Relaxed crystal structures

Ag2CdSiSe2S2 (C2), relaxed in HSE06:
{"group": "C2", "cell": {"a": 13.132, "b": 5.691, "c": 5.695, "beta": 114.99}, "sites": [["Ag", "4c", 0.2498, 0, 0.2796], ["Cd", "2a", 0, 0.5052, 0], ["Si", "2b", 0, 0.0194, 0.5], ["Se", "4c", 0.1179, 0.79, 0.8345], ["S", "4c", 0.1071, 0.2277, 0.3862]]}

AgCuSiSe3 (Cc), relaxed in HSE06:
{"group": "Cc", "cell": {"a": 6.929, "b": 12.228, "c": 6.893, "beta": 109.81}, "sites": [["Ag", "4a", 0.385, 0.2472, 0.62], ["Cu", "4a", 0.3855, 0.4084, 0.1349], ["Si", "4a", 0.353, 0.0795, 0.1022], ["Se", "4a", 0.0099, 0.0689, 0.005], ["Se", "4a", 0.9988, 0.4346, 0.9701], ["Se", "4a", 0.4774, 0.2353, 0.0243]]}

AgScHfSe4 (P4122), relaxed in HSE06:
{"group": "P4_122", "cell": {"a": 7.943, "c": 11.216}, "sites": [["Sc", "4a", 0, 0.2528, 0], ["Hf", "4b", 0.5, 0.2489, 0], ["Ag", "4c", 0.2455, 0.2455, 0.375], ["Se", "8d", 0.9761, 0.2531, 0.242], ["Se", "8d", 0.5153, 0.2545, 0.239]]}

Ag2MgHf3Se8 (R-3m), relaxed in HSE06:
{"group": "R-3m", "cell": {"a": 7.903, "c": 19.59}, "sites": [["Mg", "3a", 0, 0, 0], ["Hf", "9d", 0.5, 0, 0.5], ["Ag", "6c", 0, 0, 0.3799], ["Se", "6c", 0, 0, 0.243], ["Se", "18h", 0.1534, 0.8466, 0.0892]]}

YAgHfSe4 (P4122), relaxed in HSE06:
{"group": "P4_122", "cell": {"a": 8.117, "c": 11.429}, "sites": [["Y", "4a", 0, 0.2634, 0], ["Hf", "4b", 0.5, 0.2572, 0], ["Ag", "4c", 0.2435, 0.2435, 0.375], ["Se", "8d", 0.9693, 0.2633, 0.25], ["Se", "8d", 0.5055, 0.2665, 0.2345]]}

AgScHfSe2S2 (P4122), relaxed in HSE06:
{"group": "P4_122", "cell": {"a": 7.781, "c": 10.922}, "sites": [["Sc", "4a", 0, 0.2604, 0], ["Hf", "4b", 0.5, 0.2575, 0], ["Ag", "4c", 0.2632, 0.2632, 0.375], ["Se", "8d", 0.978, 0.2536, 0.2469], ["S", "8d", 0.5203, 0.2568, 0.2348]]}

AgAlHfSe4 (P4122), relaxed in HSE06:
{"group": "P4_122", "cell": {"a": 7.837, "c": 10.894}, "sites": [["Al", "4a", 0, 0.2405, 0], ["Hf", "4b", 0.5, 0.2497, 0], ["Ag", "4c", 0.2427, 0.2427, 0.375], ["Se", "8d", 0.9782, 0.2433, 0.233], ["Se", "8d", 0.5244, 0.2423, 0.2459]]}

Ag2ScAlHf2Se8 (P2221), relaxed in HSE06:
{"group": "P222_1", "cell": {"a": 7.921, "b": 7.842, "c": 11.089}, "sites": [["Al", "2a", 0.2513, 0, 0], ["Hf", "2b", 0.251, 0.5, 0], ["Sc", "2c", 0, 0.2487, 0.25], ["Hf", "2d", 0.5, 0.2479, 0.25], ["Ag", "4e", 0.2446, 0.2394, 0.6221], ["Se", "4e", 0.9689, 0.2434, 0.4943], ["Se", "4e", 0.5203, 0.2426, 0.4917], ["Se", "4e", 0.253, 0.9827, 0.7701], ["Se", "4e", 0.2546, 0.5156, 0.7576]]}

AgHfSbSe4 (P4122), relaxed in HSE06:
{"group": "P4_122", "cell": {"a": 8.128, "c": 11.358}, "sites": [["Sb", "4a", 0, 0.2584, 0], ["Hf", "4b", 0.5, 0.2631, 0], ["Ag", "4c", 0.2413, 0.2413, 0.375], ["Se", "8d", 0.9665, 0.264, 0.2507], ["Se", "8d", 0.5063, 0.2645, 0.2362]]}

AgScHfSe4 (Pm), relaxed in HSE06:
{"group": "Pm", "cell": {"a": 6.688, "b": 3.85, "c": 7.549, "beta": 108.75}, "sites": [["Sc", "1a", 0, 0, 0], ["Hf", "1b", 0.5295, 0.5, 0.0109], ["Ag", "1a", 0.1976, 0, 0.4476], ["Se", "1a", 0.7543, 0, 0.2294], ["Se", "1b", 0.2599, 0.5, 0.2171], ["Se", "1a", 0.2746, 0, 0.8036], ["Se", "1b", 0.7587, 0.5, 0.7917]]}

AgScHfSe4 (Imma), relaxed in HSE06:
{"group": "Imma", "cell": {"a": 7.969, "b": 7.894, "c": 11.245}, "sites": [["Hf", "4a", 0, 0, 0], ["Sc", "4d", 0.25, 0.25, 0.75], ["Ag", "4e", 0, 0.25, 0.3709], ["Se", "8h", 0, 0.9812, 0.2368], ["Se", "8i", 0.2302, 0.25, 0.9932]]}
